Relaxed point defects in LiCdCuGeS4 (I-4)

Each is one defect in a periodic cell, named by the atoms that it adds and removes. Nearby atoms may have rearranged, and its site needn't be the most stable one. Unless it was free, the lattice is the bulk crystal's, which may come from another functional.

One S vacancy (Cd6Cu6Ge6Li6S23, charge +2), relaxed in r2SCAN:
47
Lattice="2.6983 -8.0948 -5.6079 -2.6983 8.0948 -5.6079 10.7931 0 0" pbc="T T T"
S 9.496 -1.263 -9.679
S 4.111 -1.204 -9.704
S 1.298 1.241 -9.652
S 6.674 1.201 -9.663
Cu 5.439 -2.61 -8.464
Ge 8.091 -0.012 -8.451
Cu 10.803 -2.704 -8.384
Ge 2.735 0.028 -8.447
Cu 0.005 2.717 -8.416
Cu 5.441 2.679 -8.373
S 4.016 -3.998 -7.238
S 9.33 -4.015 -7.152
S 1.581 -1.444 -7.179
S 6.891 -1.39 -7.152
S 9.348 1.375 -7.188
S 6.879 4.034 -7.166
S 3.971 1.357 -7.143
S 1.444 4.011 -7.147
Cd 10.523 -0.423 -5.972
Li 8.052 2.636 -5.651
Li 2.779 2.731 -5.703
Cd 0.058 5.541 -5.696
Li 13.474 -8.05 -5.608
Cd 5.374 -5.421 -5.558
Li 2.773 -2.718 -5.567
Li 8.081 -2.71 -5.56
Cd 5.442 -0.015 -5.623
Cd 5.41 5.359 -5.584
Cd 10.679 -5.378 -5.51
S 9.382 4.027 -4.203
S 6.823 -4.023 -4.055
S 1.385 -3.941 -4.082
S 4.137 -1.538 -4.092
S 6.752 1.464 -4.068
S 3.967 3.927 -4.063
S 9.414 -1.384 -4.02
Ge 5.479 -2.768 -2.795
Ge 10.817 -2.689 -2.823
Cu 8.025 0.039 -2.791
Ge 5.379 2.705 -2.821
Cu 3.073 -0.378 -2.525
Ge -0.463 3.184 -2.456
S 1.226 -1.217 -1.605
S 4.092 1.352 -1.568
S 9.48 1.394 -1.576
S 6.677 -1.354 -1.535
Li 5.401 0.016 -0.076

One S vacancy (Cd6Cu6Ge6Li6S23, charge -2), relaxed in r2SCAN:
47
Lattice="2.6983 -8.0948 -5.6079 -2.6983 8.0948 -5.6079 10.7931 0 0" pbc="T T T"
S 4.061 -1.243 -9.749
S 9.44 -1.245 -9.684
S 1.313 1.254 -9.72
S 6.729 1.253 -9.671
Ge 2.643 -0.058 -8.455
Cu 5.326 -2.677 -8.387
Cu 10.761 -2.719 -8.406
Ge 8.152 0.054 -8.362
Cu -0.056 2.621 -8.356
Cu 5.427 2.675 -8.416
S 9.271 -4.045 -7.181
S 6.839 -1.375 -7.195
S 1.337 -1.315 -7.196
S 3.938 1.335 -7.219
S 3.889 -3.884 -7.084
S 1.443 3.97 -7.135
S 6.827 4.032 -7.135
S 9.466 1.241 -7.033
Cd 5.326 -5.301 -5.654
Cd 10.807 -5.396 -5.642
Li 2.583 -2.622 -5.627
Li 8.147 -2.609 -5.615
Cd 5.354 -0.048 -5.639
Li 2.613 2.481 -5.589
Li 8.151 2.663 -5.643
Cd -0.08 5.357 -5.619
Cd 5.344 5.395 -5.579
Cd 0.951 0.23 -4.901
S 6.849 -3.987 -4.099
S 4.043 -1.521 -4.056
S 9.542 -1.343 -4.145
S 6.726 1.431 -4.093
S 3.909 3.898 -4.106
S 9.324 3.985 -4.089
S 1.353 -3.954 -4.03
Ge 0.171 2.649 -3.002
Cu 2.679 -0.105 -2.895
Ge 5.329 2.674 -2.852
Ge 5.439 -2.774 -2.812
Ge 10.734 -2.673 -2.83
Cu 8.152 0.001 -2.803
S 1.232 -1.293 -1.578
S 6.659 -1.317 -1.579
S 4.003 1.311 -1.639
S 9.526 1.375 -1.573
Li 5.368 0.049 -0.059
Li 10.716 0.034 -0.046

One S vacancy (Cd6Cu6Ge6Li6S23, charge +1, atomic moments summing to 0.7 μB), relaxed in r2SCAN:
47
Lattice="2.6983 -8.0948 -5.6079 -2.6983 8.0948 -5.6079 10.7931 0 0" pbc="T T T"
S 4.117 -1.188 -9.721
S 1.304 1.251 -9.67
S 9.51 -1.268 -9.638
S 6.665 1.206 -9.631
Cu 5.44 -2.61 -8.473
Ge 2.752 0.057 -8.467
Cu 10.85 -2.771 -8.383
Ge 8.093 -0.009 -8.434
Cu 0.01 2.73 -8.432
Cu 5.424 2.695 -8.361
Ge 1.912 -4.593 -7.775
S 4.057 -4.016 -7.299
S 1.608 -1.402 -7.184
S 9.36 1.384 -7.189
S 6.885 4.037 -7.185
S 9.322 -4.051 -7.139
S 6.894 -1.395 -7.148
S 3.964 1.376 -7.124
S 1.436 4.021 -7.142
Cd 10.525 -0.423 -5.971
Li 2.738 2.737 -5.669
Cd 0.015 5.525 -5.664
Li 13.449 -8.051 -5.621
Cd 10.737 -5.504 -5.551
Cd 5.312 -5.38 -5.624
Li 2.857 -2.766 -5.629
Li 8.077 -2.74 -5.563
Cd 5.432 -0.027 -5.623
Li 8.054 2.653 -5.645
Cd 5.451 5.374 -5.589
S 9.396 3.989 -4.278
S 6.803 -4.042 -4.061
S 1.385 -3.949 -4.112
S 4.126 -1.545 -4.087
S 6.755 1.448 -4.074
S 3.999 3.934 -4.081
S 9.406 -1.411 -4.037
Ge 5.477 -2.777 -2.792
Ge 10.836 -2.697 -2.843
Cu 8.058 0.05 -2.773
Ge 5.381 2.69 -2.824
Cu 3.082 -0.376 -2.51
S 1.229 -1.218 -1.62
S 4.113 1.34 -1.551
S 9.524 1.339 -1.589
S 6.691 -1.364 -1.546
Li 5.431 0.013 -0.073

One S vacancy (Cd6Cu6Ge6Li6S23, charge -1, atomic moments summing to 0.6 μB), relaxed in r2SCAN:
47
Lattice="2.6983 -8.0948 -5.6079 -2.6983 8.0948 -5.6079 10.7931 0 0" pbc="T T T"
S 4.045 -1.232 -9.684
S 9.468 -1.242 -9.656
S 1.32 1.263 -9.68
S 6.707 1.259 -9.674
Cu 5.353 -2.716 -8.422
Ge 2.663 -0.008 -8.398
Ge 8.111 0.03 -8.381
Cu -0.035 2.655 -8.371
Cu 5.412 2.691 -8.415
Cu 10.798 -2.658 -8.343
S 3.9 -4.026 -7.226
S 9.295 -4.035 -7.163
S 6.823 -1.396 -7.194
S 3.943 1.38 -7.159
S 6.833 4.067 -7.179
S 1.38 -1.273 -7.085
S 9.384 1.33 -7.067
S 1.431 3.998 -7.136
Cd 5.309 -5.329 -5.661
Li 2.645 -2.743 -5.7
Li 13.438 -8.057 -5.624
Cd 10.802 -5.416 -5.64
Li 8.114 -2.636 -5.615
Cd 5.406 -0.016 -5.638
Li 2.606 2.583 -5.607
Li 8.104 2.747 -5.633
Cd -0.063 5.374 -5.579
Cd 5.383 5.422 -5.585
Cd 0.375 0.453 -5.258
S 9.531 -1.352 -4.158
S 1.374 -3.967 -4.056
S 6.808 -3.988 -4.095
S 4.061 -1.553 -4.132
S 6.767 1.434 -4.09
S 3.963 3.896 -4.113
S 9.337 3.998 -4.043
Ge 0.082 2.517 -3.059
Ge 10.781 -2.67 -2.86
Ge 5.432 -2.768 -2.81
Cu 8.127 -0.025 -2.828
Ge 5.382 2.686 -2.848
Cu 2.992 -0.351 -2.588
S 1.24 -1.288 -1.569
S 6.648 -1.326 -1.584
S 4.089 1.323 -1.59
S 9.504 1.32 -1.568
Li 5.382 0.015 -0.021

One Cd vacancy (Cd5Cu6Ge6Li6S24, charge -2), relaxed in r2SCAN:
47
Lattice="2.6983 -8.0948 -5.6079 -2.6983 8.0948 -5.6079 10.7931 0 0" pbc="T T T"
S 4.069 -1.25 -9.696
S 9.445 -1.254 -9.694
S 1.353 1.257 -9.695
S 6.727 1.252 -9.697
Cu 5.383 -2.702 -8.42
Cu 10.853 -2.611 -8.361
Ge 2.654 -0.051 -8.377
Ge 8.147 0.058 -8.379
Cu -0.054 2.618 -8.357
Cu 5.414 2.705 -8.42
S 9.342 -3.998 -7.171
S 6.841 -1.368 -7.184
S 3.96 1.374 -7.182
S 1.455 4.001 -7.172
S 3.921 -3.999 -7.144
S 1.358 -1.216 -7.076
S 9.442 1.221 -7.074
S 6.876 4.001 -7.142
Cd 5.395 -5.371 -5.621
Cd 10.808 -5.354 -5.6
Li 2.594 -2.627 -5.642
Li 8.174 -2.579 -5.585
Cd 5.401 0.003 -5.626
Li 2.624 2.584 -5.586
Li 8.205 2.633 -5.644
Cd -0.011 5.359 -5.601
Cd 5.402 5.375 -5.62
S 6.795 -3.914 -4.085
S 4.013 -1.435 -4.061
S 9.577 -1.356 -4.137
S 1.223 1.363 -4.133
S 6.787 1.438 -4.059
S 4.001 3.919 -4.084
S 1.39 -3.957 -4.026
S 9.409 3.965 -4.026
Ge 5.391 -2.698 -2.817
Ge 10.752 -2.656 -2.847
Cu 8.188 -0.058 -2.844
Cu 2.611 0.059 -2.846
Ge 0.041 2.659 -2.845
Ge 5.409 2.704 -2.818
S 6.661 -1.321 -1.569
S 4.137 1.327 -1.571
S 1.258 -1.344 -1.527
S 9.539 1.347 -1.524
Li 0.004 0.001 -0.003
Li 5.396 0.002 -0.017

One Cd vacancy (Cd5Cu6Ge6Li6S24, charge -1, atomic moments summing to 0.8 μB), relaxed in r2SCAN:
47
Lattice="2.6983 -8.0948 -5.6079 -2.6983 8.0948 -5.6079 10.7931 0 0" pbc="T T T"
S 9.447 -1.268 -9.713
S 4.066 -1.243 -9.681
S 6.733 1.247 -9.681
S 1.351 1.273 -9.713
Cu 5.385 -2.696 -8.418
Cu 10.877 -2.61 -8.382
Ge 2.647 -0.029 -8.39
Ge 8.152 0.033 -8.389
Cu -0.077 2.616 -8.38
Cu 5.412 2.7 -8.418
S 9.345 -4.002 -7.176
S 6.851 -1.368 -7.178
S 3.946 1.372 -7.178
S 1.453 4.006 -7.176
S 3.917 -3.975 -7.133
S 1.329 -1.218 -7.098
S 9.47 1.222 -7.098
S 6.881 3.98 -7.134
Cd 10.795 -5.363 -5.6
Cd 5.409 -5.347 -5.629
Li 2.586 -2.617 -5.624
Li 8.182 -2.581 -5.577
Cd 5.4 0.003 -5.632
Li 2.616 2.586 -5.576
Li 8.212 2.622 -5.625
Cd 0.003 5.368 -5.6
Cd 5.388 5.351 -5.629
S 6.809 -3.915 -4.082
S 4.015 -1.433 -4.064
S 9.585 -1.359 -4.119
S 1.212 1.364 -4.119
S 6.784 1.439 -4.063
S 3.989 3.919 -4.081
S 1.382 -3.956 -4.025
S 9.417 3.961 -4.026
Ge 5.392 -2.704 -2.827
Ge 10.75 -2.666 -2.823
Cu 8.189 -0.056 -2.838
Cu 2.61 0.06 -2.839
Ge 0.048 2.67 -2.822
Ge 5.406 2.709 -2.826
S 6.662 -1.329 -1.577
S 4.135 1.334 -1.577
S 1.255 -1.344 -1.524
S 9.543 1.35 -1.523
Li 0.003 0.002 -0.007
Li 5.399 0.002 -0.014

One Ge vacancy (Cd6Cu6Ge5Li6S24, charge -4), loosely relaxed in r2SCAN:
47
Lattice="2.6983 -8.0948 -5.6079 -2.6983 8.0948 -5.6079 10.7931 0 0" pbc="T T T"
S 4.055 -1.241 -9.743
S 1.354 1.267 -9.716
S 6.719 1.294 -9.663
S 9.472 -1.228 -9.586
Cu 10.787 -2.775 -8.462
Ge 2.682 -0.027 -8.45
Cu 5.37 -2.662 -8.363
Ge 8.105 0.071 -8.385
Cu 0.002 2.698 -8.432
Cu 5.4 2.698 -8.403
S 1.399 -1.354 -7.193
S 6.848 -1.329 -7.159
S 3.965 1.349 -7.187
S 6.831 4.05 -7.186
S 9.326 -4.039 -7.119
S 3.947 -3.846 -7.136
S 9.362 1.412 -7.115
S 1.433 3.985 -7.115
Cd 10.93 -5.543 -5.76
Cd 5.263 -5.248 -5.76
Li 2.741 -2.662 -5.641
Li 8.061 -2.713 -5.616
Cd 5.325 -0.052 -5.577
Li 2.721 2.631 -5.582
Li 8.075 2.765 -5.581
Cd 5.47 5.448 -5.576
Cd 0.179 0.152 -5.493
Cd -0.175 5.242 -5.491
S 1.348 -3.965 -4.108
S 6.776 -3.994 -4.053
S 9.437 -1.457 -4.136
S 6.74 1.406 -4.071
S 1.514 1.49 -4.068
S 9.284 3.906 -4.069
S 4.056 3.989 -4.07
S 4.021 -1.47 -3.978
Ge 5.388 -2.769 -2.778
Ge 10.812 -2.671 -2.844
Cu 8.122 -0.034 -2.76
Cu 2.701 0.073 -2.85
Ge 5.398 2.698 -2.804
S 6.646 -1.371 -1.551
S 1.303 -1.349 -1.582
S 9.547 1.143 -1.525
S 4.167 1.339 -1.513
Li 5.432 0.013 -0.009
Li 10.756 -0.037 -0.031

One Ge vacancy (Cd6Cu6Ge5Li6S24, charge -3, atomic moments summing to 0.8 μB), relaxed in r2SCAN:
47
Lattice="2.6983 -8.0948 -5.6079 -2.6983 8.0948 -5.6079 10.7931 0 0" pbc="T T T"
S 4.066 -1.216 -9.725
S 1.349 1.28 -9.723
S 6.736 1.304 -9.662
S 9.474 -1.2 -9.619
Cu 10.8 -2.725 -8.491
Ge 2.679 0.001 -8.451
Cu 5.382 -2.663 -8.355
Ge 8.111 0.082 -8.382
Cu 0.001 2.698 -8.43
Cu 5.398 2.698 -8.402
S 3.941 -3.848 -7.169
S 1.383 -1.313 -7.181
S 6.861 -1.328 -7.161
S 3.954 1.358 -7.171
S 6.841 4.037 -7.171
S 9.327 -4.032 -7.141
S 9.368 1.417 -7.108
S 1.428 3.979 -7.107
Cd 10.926 -5.53 -5.776
Cd 5.267 -5.263 -5.776
Li 2.699 -2.673 -5.667
Li 8.134 -8.068 -5.613
Li 8.059 -2.725 -5.613
Cd 5.334 -0.049 -5.588
Li 2.703 2.633 -5.55
Li 8.094 2.763 -5.551
Cd 5.461 5.445 -5.588
Cd 0.129 0.141 -5.461
Cd -0.126 5.255 -5.461
S 1.351 -3.978 -4.115
S 6.759 -4.003 -4.054
S 9.429 -1.482 -4.118
S 6.739 1.408 -4.073
S 4.056 3.988 -4.073
S 4.02 -1.5 -4.011
S 1.486 1.469 -4.013
S 9.31 3.926 -4.013
Cu 2.695 0.025 -2.882
Ge 5.382 -2.782 -2.774
Ge 10.814 -2.7 -2.843
Ge 5.397 2.698 -2.811
Cu 8.111 -0.035 -2.749
S 1.318 -1.386 -1.574
S 6.632 -1.372 -1.554
S 9.552 1.148 -1.561
S 4.166 1.333 -1.532
Li 10.796 -0.026 -0.059

One interstitial S atom (Cd6Cu6Ge6Li6S25, charge -2), loosely relaxed in r2SCAN:
49
Lattice="2.6983 -8.0948 -5.6079 -2.6983 8.0948 -5.6079 10.7931 0 0" pbc="T T T"
S 6.454 1.38 -9.773
S 3.99 -1.333 -9.653
S 1.246 1.164 -9.63
S 9.11 -0.823 -9.466
Cu 5.151 2.728 -8.545
Cu 5.385 -2.717 -8.357
Ge 2.645 -0.056 -8.381
Cu -0.08 2.702 -8.386
Cu 10.642 -2.548 -8.343
Ge 7.781 0.333 -8.281
S 6.701 3.995 -7.465
S 3.872 1.403 -7.166
S 1.408 4.034 -7.166
S 4.105 -4.201 -7.09
S 9.377 -4.008 -7.124
S 1.375 -1.391 -7.113
S 6.659 -1.224 -7.077
S 9.167 1.626 -7.008
Cd 10.837 -5.567 -5.697
Li 2.714 -2.823 -5.734
Li 8.046 -2.606 -5.716
Cd 10.726 0.162 -5.662
Li 2.705 2.802 -5.603
Cd -0.2 5.291 -5.558
Cd 5.595 5.465 -5.58
Li 2.669 7.96 -5.607
Cd 5.442 -5.586 -5.502
Cd 5.326 0.164 -5.491
Li 7.987 3.086 -5.517
Li 8.2 7.676 -5.529
S 8.092 5.382 -4.965
S 1.365 -4.022 -4.197
S 6.709 -3.882 -4.18
S 4.07 -1.563 -4.193
S 9.41 -1.41 -4.186
S 1.643 1.281 -4.151
S 4.088 4.014 -4.057
S 6.828 1.505 -4.016
S -1.029 3.471 -3.889
Ge 10.788 -2.717 -2.947
Cu 2.947 -0.076 -2.943
Ge 5.385 -2.719 -2.824
Cu 8.152 -0.037 -2.769
Ge 5.423 2.734 -2.78
Ge 0.288 2.334 -2.692
S 1.391 -1.34 -1.861
S 6.662 -1.375 -1.558
S 4.207 1.268 -1.561
S 9.706 1.036 -1.398

One interstitial S atom (Cd6Cu6Ge6Li6S25, charge -1, atomic moments summing to 0.8 μB), relaxed in r2SCAN:
49
Lattice="2.6983 -8.0948 -5.6079 -2.6983 8.0948 -5.6079 10.7931 0 0" pbc="T T T"
S 4.002 -1.324 -9.653
S 6.56 1.297 -9.719
S 1.245 1.165 -9.645
S 9.157 -0.938 -9.459
Cu 10.648 -2.562 -8.5
Cu 5.193 2.661 -8.548
Cu 5.386 -2.705 -8.36
Ge 2.652 -0.043 -8.399
Cu -0.06 2.698 -8.399
Ge 7.86 0.249 -8.214
S 6.735 3.962 -7.482
S 3.876 1.38 -7.154
S 1.42 4.019 -7.163
S 4.096 -4.152 -7.062
S 9.37 -4.017 -7.134
S 1.383 -1.39 -7.137
S 6.684 -1.269 -7.047
S 9.218 1.597 -7.003
Cd 10.826 -5.539 -5.665
Li 2.717 -2.779 -5.708
Li 8.047 -2.651 -5.681
Cd -0.041 0.126 -5.638
Li 2.703 2.782 -5.595
Cd -0.147 5.324 -5.595
Cd 5.505 5.403 -5.647
Li 8.177 7.728 -5.559
Li 2.681 7.976 -5.593
Cd 5.437 -5.562 -5.504
Cd 5.331 0.138 -5.488
Li 8.002 3.036 -5.523
S 8.047 5.393 -5.111
S 1.387 -4.014 -4.192
S 4.053 -1.537 -4.151
S 9.402 -1.421 -4.183
S 6.722 -3.911 -4.138
S 1.546 1.36 -4.104
S 4.069 4.006 -4.05
S 6.825 1.508 -4.028
S -1.103 3.631 -3.83
Ge 10.794 -2.72 -2.968
Cu 2.902 -0.017 -2.933
Ge 5.384 -2.719 -2.817
Cu 8.143 -0.028 -2.794
Ge 5.414 2.724 -2.79
Ge 0.221 2.431 -2.639
S 1.376 -1.329 -1.86
S 6.655 -1.352 -1.567
S 4.209 1.284 -1.545
S 9.662 1.08 -1.414

One interstitial Cd atom (Cd7Cu6Ge6Li6S24, charge +2), relaxed in r2SCAN:
49
Lattice="2.6983 -8.0948 -5.6079 -2.6983 8.0948 -5.6079 10.7931 0 0" pbc="T T T"
Li 5.462 -0.015 -11.153
S 4.097 -1.203 -9.657
S 9.477 -1.238 -9.722
S 1.312 1.258 -9.65
S 6.722 1.263 -9.64
Cu 10.934 -2.568 -8.528
Cu 5.41 -2.682 -8.443
Ge 2.724 0.049 -8.408
Ge 8.129 0.009 -8.445
Cu -0.024 2.692 -8.407
Cu 5.347 2.682 -8.408
S 3.967 -4.032 -7.21
S 1.536 -1.367 -7.175
S 6.915 -1.428 -7.201
S 9.354 1.363 -7.154
S 1.364 4.101 -7.185
S 3.918 1.444 -7.098
S 6.768 3.927 -7.122
S 9.65 -3.736 -7.043
Cd 5.539 0.029 -5.81
Li 2.68 -2.76 -5.662
Cd 10.692 -0.184 -5.719
Li 2.584 2.842 -5.683
Cd 5.395 5.435 -5.659
Li 13.466 -8.032 -5.595
Li 8.089 -2.693 -5.557
Li 8.103 2.662 -5.615
Cd 0.001 5.467 -5.562
Cd 10.845 -5.414 -5.527
Cd 5.305 -5.323 -5.533
S 4.046 -1.422 -4.168
S 1.253 1.4 -4.155
S 9.425 3.935 -4.103
S 1.372 -3.913 -4.015
S 6.745 -3.917 -4.033
S 9.365 -1.456 -4.013
S 6.744 1.507 -3.988
S 4.126 3.948 -3.98
Cd 3.785 1.189 -3.607
Cu 2.066 -0.659 -3.289
Ge 10.675 -2.795 -2.769
Ge 5.399 -2.68 -2.771
Cu 8.066 0.029 -2.795
Ge -0.06 2.715 -2.779
Ge 5.724 3.029 -2.629
S 1.077 -1.415 -1.468
S 6.611 -1.276 -1.546
S 9.516 1.326 -1.543
S 4.507 1.701 -1.263

One interstitial Cd atom (Cd7Cu6Ge6Li6S24, charge +1, atomic moments summing to 0.7 μB), relaxed in r2SCAN:
49
Lattice="2.6983 -8.0948 -5.6079 -2.6983 8.0948 -5.6079 10.7931 0 0" pbc="T T T"
Li 5.479 -0.032 -11.182
S 4.098 -1.211 -9.69
S 9.475 -1.209 -9.706
S 1.309 1.273 -9.683
S 6.715 1.245 -9.642
Cu 10.887 -2.518 -8.481
Cu 5.382 -2.677 -8.424
Ge 8.122 0.016 -8.423
Ge 2.728 0.058 -8.447
Cu -0.016 2.683 -8.398
Cu 5.381 2.675 -8.429
S 3.925 -4.01 -7.203
S 6.89 -1.404 -7.177
S 1.542 -1.339 -7.182
S 3.937 1.443 -7.166
S 9.358 1.366 -7.135
S 6.772 3.935 -7.131
S 1.385 4.028 -7.137
S 9.616 -3.733 -7.028
Cd 5.497 0.034 -5.761
Cd 10.755 -0.129 -5.674
Li 2.631 2.784 -5.654
Li 13.453 -8.025 -5.608
Cd 5.306 -5.318 -5.595
Li 2.686 -2.731 -5.649
Li 8.071 -2.676 -5.554
Li 8.113 2.696 -5.617
Cd -0.003 5.439 -5.582
Cd 5.413 5.439 -5.639
Cd 10.824 -5.401 -5.51
S 6.792 -3.981 -4.061
S 4.073 -1.487 -4.121
S 1.289 1.411 -4.1
S 9.323 4.043 -4.111
S 1.377 -3.915 -4.008
S 9.373 -1.451 -4.024
S 6.805 1.522 -3.987
S 4.129 3.986 -3.966
Cd 3.812 1.163 -3.673
Cu 2.078 -0.672 -3.31
Ge 5.417 -2.775 -2.782
Ge 10.682 -2.783 -2.773
Cu 8.068 0.005 -2.772
Ge -0.142 2.743 -2.817
Ge 5.722 3.016 -2.645
S 6.614 -1.334 -1.553
S 1.083 -1.406 -1.479
S 9.47 1.334 -1.504
S 4.509 1.674 -1.293

One interstitial Ge atom (Cd6Cu6Ge7Li6S24, charge +4), loosely relaxed in r2SCAN:
49
Lattice="2.6983 -8.0948 -5.6079 -2.6983 8.0948 -5.6079 10.7931 0 0" pbc="T T T"
Li 5.419 -0.015 -11.165
S 4.036 -1.209 -9.716
S 1.229 1.206 -9.655
S 6.718 1.378 -9.739
S 9.35 -1.312 -9.569
Cu 5.412 2.779 -8.451
Cu 5.075 -2.652 -8.375
Ge 8.097 -2.702 -8.397
Cu 11.11 -2.719 -8.399
Ge 2.671 0.011 -8.436
Ge 8.089 0.346 -8.377
Cu 0.034 2.748 -8.406
S 9.336 -4.102 -7.215
S 6.853 -1.304 -7.216
S 4.009 1.38 -7.239
S 6.943 3.949 -7.202
S 3.933 -4.076 -7.105
S 1.469 -1.321 -7.105
S 9.418 1.494 -7.095
S 1.461 4.018 -7.136
Cd 5.395 5.387 -6.054
Li 2.641 2.62 -5.762
Li 2.7 -2.699 -5.679
Li 8.075 2.71 -5.556
Cd -0.001 5.396 -5.639
Cd 11.138 -5.452 -5.46
Cd 5.344 -5.446 -5.536
Cd 0.056 0.046 -5.535
Cd 5.051 0.053 -5.46
Li 8.096 -2.701 -5.39
S 6.726 -3.964 -4.059
S 9.464 -1.436 -4.06
S 6.775 1.312 -4.131
S 9.454 3.909 -4.107
S 1.483 -3.862 -4.043
S 3.916 -1.536 -4.043
S 1.468 1.493 -4.047
S 4.146 4.002 -3.961
Ge 5.351 -2.72 -2.818
Ge 10.839 -2.68 -2.817
Cu 2.664 -0.051 -2.8
Cu 8.082 -0.084 -2.842
Ge 5.405 2.346 -2.769
Ge 0.028 2.691 -2.828
S 6.552 -1.256 -1.594
S 9.485 1.318 -1.632
S 1.237 -1.321 -1.53
S 4.075 1.199 -1.488
Li 0.057 0.076 -0.154

One interstitial Ge atom (Cd6Cu6Ge7Li6S24, charge +2), relaxed in r2SCAN:
49
Lattice="2.6983 -8.0948 -5.6079 -2.6983 8.0948 -5.6079 10.7931 0 0" pbc="T T T"
Li 5.398 -0.008 -11.166
S 9.423 -1.222 -9.729
S 6.727 1.262 -9.674
S 4.096 -1.249 -9.642
S 1.318 1.229 -9.642
Cu 11.279 -2.125 -8.778
Cu 5.397 -2.703 -8.396
Ge 8.075 0.042 -8.385
Ge 2.792 0.095 -8.402
Cu 0.017 2.726 -8.433
Cu 5.411 2.733 -8.441
S 9.156 -4.272 -7.155
S 6.871 -1.388 -7.174
S 9.411 1.355 -7.185
S 4.012 1.463 -7.152
S 1.446 4.03 -7.179
S 6.843 3.985 -7.161
S 3.972 -4.013 -7.12
S 1.597 -1.256 -7.069
Cd 5.23 5.358 -5.759
Cd 5.368 -0.052 -5.674
Li 8.114 2.543 -5.709
Cd 0.081 5.534 -5.721
Cd 10.866 -5.442 -5.582
Li 2.705 -2.736 -5.59
Li 8.09 -2.695 -5.64
Cd 10.767 -0.026 -5.563
Li 2.657 2.697 -5.639
Cd 5.361 -5.361 -5.513
S 1.376 -3.95 -4.073
S 6.79 -3.912 -4.07
S 9.388 -1.489 -4.08
S 3.997 -1.444 -4.1
S 1.374 1.444 -4.074
S -1.252 3.989 -4.053
S 6.683 1.381 -3.993
S 3.944 3.887 -4.02
Ge 7.073 4.17 -3.845
Cu 2.595 -0.102 -2.856
Ge 5.368 -2.687 -2.848
Ge 10.765 -2.734 -2.826
Cu 8.1 -0.045 -2.827
Ge 5.089 2.424 -2.736
Ge 0.089 2.657 -2.729
S 1.165 -1.336 -1.562
S 6.579 -1.273 -1.577
S 9.532 1.308 -1.582
S 3.917 1.129 -1.442
Li 0.016 0.039 -0.032

One interstitial Ge atom (Cd6Cu6Ge7Li6S24, charge +3, atomic moments summing to 0.7 μB), relaxed in r2SCAN:
49
Lattice="2.6983 -8.0948 -5.6079 -2.6983 8.0948 -5.6079 10.7931 0 0" pbc="T T T"
Li 5.417 -0.026 -11.177
S 4.053 -1.226 -9.694
S 1.259 1.224 -9.666
S 6.69 1.371 -9.719
S 9.368 -1.209 -9.646
Ge 8.095 -2.703 -8.384
Cu 10.966 -2.725 -8.398
Cu 5.217 -2.644 -8.373
Ge 2.67 0.005 -8.435
Ge 8.073 0.324 -8.373
Cu 0.044 2.747 -8.409
Cu 5.377 2.769 -8.44
S 3.954 1.398 -7.219
S 6.916 3.96 -7.208
S 9.374 -4.19 -7.133
S 3.957 -4.052 -7.136
S 1.443 -1.346 -7.137
S 6.815 -1.214 -7.132
S 9.415 1.496 -7.105
S 1.459 4.033 -7.14
Cd 5.396 5.39 -5.96
Li 2.699 -2.7 -5.681
Li 2.639 2.652 -5.715
Cd 5.358 -5.434 -5.567
Cd 0.042 0.034 -5.565
Li 8.078 2.72 -5.568
Cd 0 5.396 -5.622
Cd 11.077 -5.47 -5.489
Cd 5.113 0.071 -5.49
Li 8.096 -2.702 -5.435
S 6.726 -3.952 -4.07
S 1.47 -3.89 -4.058
S 3.928 -1.508 -4.058
S 9.464 -1.448 -4.072
S 6.805 1.319 -4.112
S 1.439 1.476 -4.057
S 9.435 3.927 -4.085
S 4.128 3.897 -4.037
Ge 5.354 -2.704 -2.826
Ge 10.836 -2.694 -2.825
Cu 8.117 -0.075 -2.831
Cu 2.655 -0.05 -2.803
Ge 5.424 2.367 -2.767
Ge 0.027 2.696 -2.827
S 6.579 -1.268 -1.598
S 9.538 1.299 -1.612
S 1.24 -1.336 -1.534
S 4.079 1.198 -1.498
Li 0.06 0.044 -0.108

One interstitial Ge atom (Cd6Cu6Ge7Li6S24, charge +1, atomic moments summing to 0.7 μB), loosely relaxed in r2SCAN:
49
Lattice="2.6983 -8.0948 -5.6079 -2.6983 8.0948 -5.6079 10.7931 0 0" pbc="T T T"
Li 5.4 -0.012 -11.166
S 9.352 -1.157 -9.715
S 6.658 1.338 -9.686
S 4.09 -1.256 -9.649
S 1.33 1.227 -9.638
Cu 11.244 -2.005 -8.784
Cu 5.359 -2.726 -8.369
Ge 2.803 0.092 -8.395
Ge 8.002 0.103 -8.394
Cu -0.004 2.716 -8.432
Cu 5.396 2.772 -8.413
S 9.199 -4.207 -7.189
S 6.829 -1.366 -7.181
S 9.374 1.378 -7.166
S 1.424 4.016 -7.168
S 6.853 4.01 -7.155
S 3.984 -4.068 -7.097
S 1.603 -1.247 -7.063
S 4.019 1.464 -7.143
Li 8.063 -2.691 -5.664
Li 8.144 2.61 -5.654
Cd 5.199 5.342 -5.731
Cd 0.016 5.481 -5.678
Cd 10.86 -5.466 -5.64
Li 2.715 -2.772 -5.617
Cd 5.362 -0.045 -5.634
Cd 10.762 -0.004 -5.569
Li 2.644 2.671 -5.641
Cd 5.394 -5.397 -5.537
S 1.361 -3.969 -4.097
S 6.788 -3.923 -4.068
S 3.995 -1.495 -4.106
S 9.38 -1.494 -4.099
S 1.492 1.32 -4.101
S 6.722 1.36 -4.013
S 3.9 3.881 -4.027
S -1.298 4.054 -3.957
Ge 7.114 4.312 -3.903
Ge 5.361 -2.714 -2.843
Ge 10.769 -2.73 -2.848
Cu 2.676 -0.142 -2.825
Cu 8.1 -0.069 -2.797
Ge 5.167 2.475 -2.782
Ge 0.129 2.564 -2.781
S 1.189 -1.344 -1.582
S 6.566 -1.296 -1.576
S 3.997 1.153 -1.474
S 9.549 1.223 -1.539
Li 0.032 -0.011 -0.01
